Relaxed structures: Sr2MgPoO6

In Sr2MgPoO6, one Po atom in 4 was replaced by Br, Te or Bi. All runs used one cell of 40 atoms, in which the atoms and the lattice relaxed.

Sr2MgPoO6 (C2/m), relaxed in CAM-B3LYP:
{"group": "C2/m", "cell": {"a": 9.903, "b": 5.711, "c": 5.757, "beta": 125.47}, "sites": [["Mg", "2a", 0, 0, 0], ["O", "4i", 0.2447, 0.5, 0.8154], ["O", "8j", 0.0384, 0.253, 0.2942], ["Po", "2d", 0, 0.5, 0.5], ["Sr", "4i", 0.2497, 0.5, 0.257]]}

Sr2MgPoO6 (C2/m), relaxed in HSE06:
{"group": "C2/m", "cell": {"a": 9.898, "b": 5.712, "c": 5.757, "beta": 125.46}, "sites": [["Mg", "2a", 0, 0, 0], ["O", "4i", 0.2448, 0.5, 0.8168], ["O", "8j", 0.0393, 0.2528, 0.295], ["Po", "2d", 0, 0.5, 0.5], ["Sr", "4i", 0.2497, 0.5, 0.2573]]}

Br substituting for Po in Sr2MgPoO6 (C2/m), 1 in 4, spin-polarized, relaxed in r2SCAN:
{"group": "C2/m", "cell": {"a": 11.466, "b": 11.349, "c": 9.843, "beta": 125.46}, "sites": [["Br", "2c", 0, 0, 0.5], ["Mg", "4f", 0.25, 0.25, 0.5], ["Mg", "4i", 0.2491, 0.5, 0.9938], ["O", "4i", 0.1431, 0, 0.7348], ["O", "4i", 0.1622, 0.5, 0.745], ["O", "8j", 0.1031, 0.3746, 0.4588], ["O", "8j", 0.1037, 0.1254, 0.9599], ["O", "8j", 0.1039, 0.1187, 0.4742], ["O", "8j", 0.1073, 0.3752, 0.9679], ["O", "8j", 0.1572, 0.2473, 0.249], ["Po", "2d", 0, 0.5, 0.5], ["Po", "4g", 0, 0.2492, 0], ["Sr", "4i", 0.1182, 0, 0.2572], ["Sr", "4i", 0.1297, 0.5, 0.2525], ["Sr", "8j", 0.1205, 0.2437, 0.7452]]}

Br substituting for Po in Sr2MgPoO6 (C2/m), 1 in 4, spin-polarized, relaxed in PBEsol:
{"group": "C2/m", "cell": {"a": 11.46, "b": 11.327, "c": 9.831, "beta": 125.49}, "sites": [["Br", "2c", 0, 0, 0.5], ["Mg", "4f", 0.25, 0.25, 0.5], ["Mg", "4i", 0.2496, 0.5, 0.9946], ["O", "4i", 0.1449, 0, 0.7346], ["O", "4i", 0.1657, 0.5, 0.7456], ["O", "8j", 0.1012, 0.125, 0.9544], ["O", "8j", 0.1012, 0.3743, 0.4543], ["O", "8j", 0.1026, 0.1186, 0.4717], ["O", "8j", 0.1056, 0.3755, 0.9639], ["O", "8j", 0.1607, 0.247, 0.2499], ["Po", "2d", 0, 0.5, 0.5], ["Po", "4g", 0, 0.2491, 0], ["Sr", "4i", 0.1181, 0, 0.2583], ["Sr", "4i", 0.1291, 0.5, 0.252], ["Sr", "8j", 0.1197, 0.2433, 0.7448]]}

Te substituting for Po in Sr2MgPoO6 (C2/m), 1 in 4, relaxed in r2SCAN:
{"group": "C2/m", "cell": {"a": 11.481, "b": 11.373, "c": 9.855, "beta": 125.51}, "sites": [["Mg", "4f", 0.25, 0.25, 0.5], ["Mg", "4i", 0.249, 0, 0.9992], ["O", "4i", 0.1466, 0, 0.737], ["O", "4i", 0.1603, 0.5, 0.7468], ["O", "8j", 0.1036, 0.1196, 0.471], ["O", "8j", 0.1036, 0.1256, 0.9602], ["O", "8j", 0.1038, 0.3752, 0.4603], ["O", "8j", 0.1056, 0.3749, 0.9652], ["O", "8j", 0.1577, 0.2481, 0.2481], ["Po", "2d", 0, 0.5, 0.5], ["Po", "4g", 0, 0.2494, 0], ["Sr", "4i", 0.1208, 0, 0.2545], ["Sr", "4i", 0.1265, 0.5, 0.2512], ["Sr", "8j", 0.121, 0.2475, 0.7476], ["Te", "2c", 0, 0, 0.5]]}

Bi substituting for Po in Sr2MgPoO6 (C2/m), 1 in 4, spin-polarized, relaxed in r2SCAN:
{"group": "C2/m", "cell": {"a": 11.581, "b": 11.414, "c": 9.952, "beta": 125.58}, "sites": [["Bi", "2c", 0, 0, 0.5], ["Mg", "4f", 0.25, 0.25, 0.5], ["Mg", "4i", 0.2489, 0.5, 0.9985], ["O", "4i", 0.1597, 0.5, 0.7452], ["O", "4i", 0.1597, 0, 0.7524], ["O", "8j", 0.1019, 0.3743, 0.9586], ["O", "8j", 0.1028, 0.3755, 0.4606], ["O", "8j", 0.1035, 0.1258, 0.962], ["O", "8j", 0.1081, 0.1267, 0.463], ["O", "8j", 0.1591, 0.2508, 0.2453], ["Po", "2d", 0, 0.5, 0.5], ["Po", "4g", 0, 0.2504, 0], ["Sr", "4i", 0.1204, 0, 0.2513], ["Sr", "4i", 0.1263, 0.5, 0.2522], ["Sr", "8j", 0.1211, 0.2469, 0.7497]]}

Bi substituting for Po in Sr2MgPoO6 (C2/m), 1 in 4, spin-polarized, relaxed in PBEsol:
{"group": "C2/m", "cell": {"a": 11.567, "b": 11.399, "c": 9.938, "beta": 125.56}, "sites": [["Bi", "2c", 0, 0, 0.5], ["Mg", "4f", 0.25, 0.25, 0.5], ["Mg", "4i", 0.2489, 0.5, 0.9985], ["O", "4i", 0.1631, 0, 0.7534], ["O", "4i", 0.1632, 0.5, 0.7462], ["O", "8j", 0.0997, 0.3747, 0.9538], ["O", "8j", 0.1013, 0.3754, 0.4572], ["O", "8j", 0.1016, 0.1254, 0.9577], ["O", "8j", 0.1062, 0.127, 0.459], ["O", "8j", 0.1627, 0.2514, 0.2457], ["Po", "2d", 0, 0.5, 0.5], ["Po", "4g", 0, 0.2504, 0], ["Sr", "4i", 0.12, 0, 0.2526], ["Sr", "4i", 0.1258, 0.5, 0.253], ["Sr", "8j", 0.1193, 0.2468, 0.7488]]}
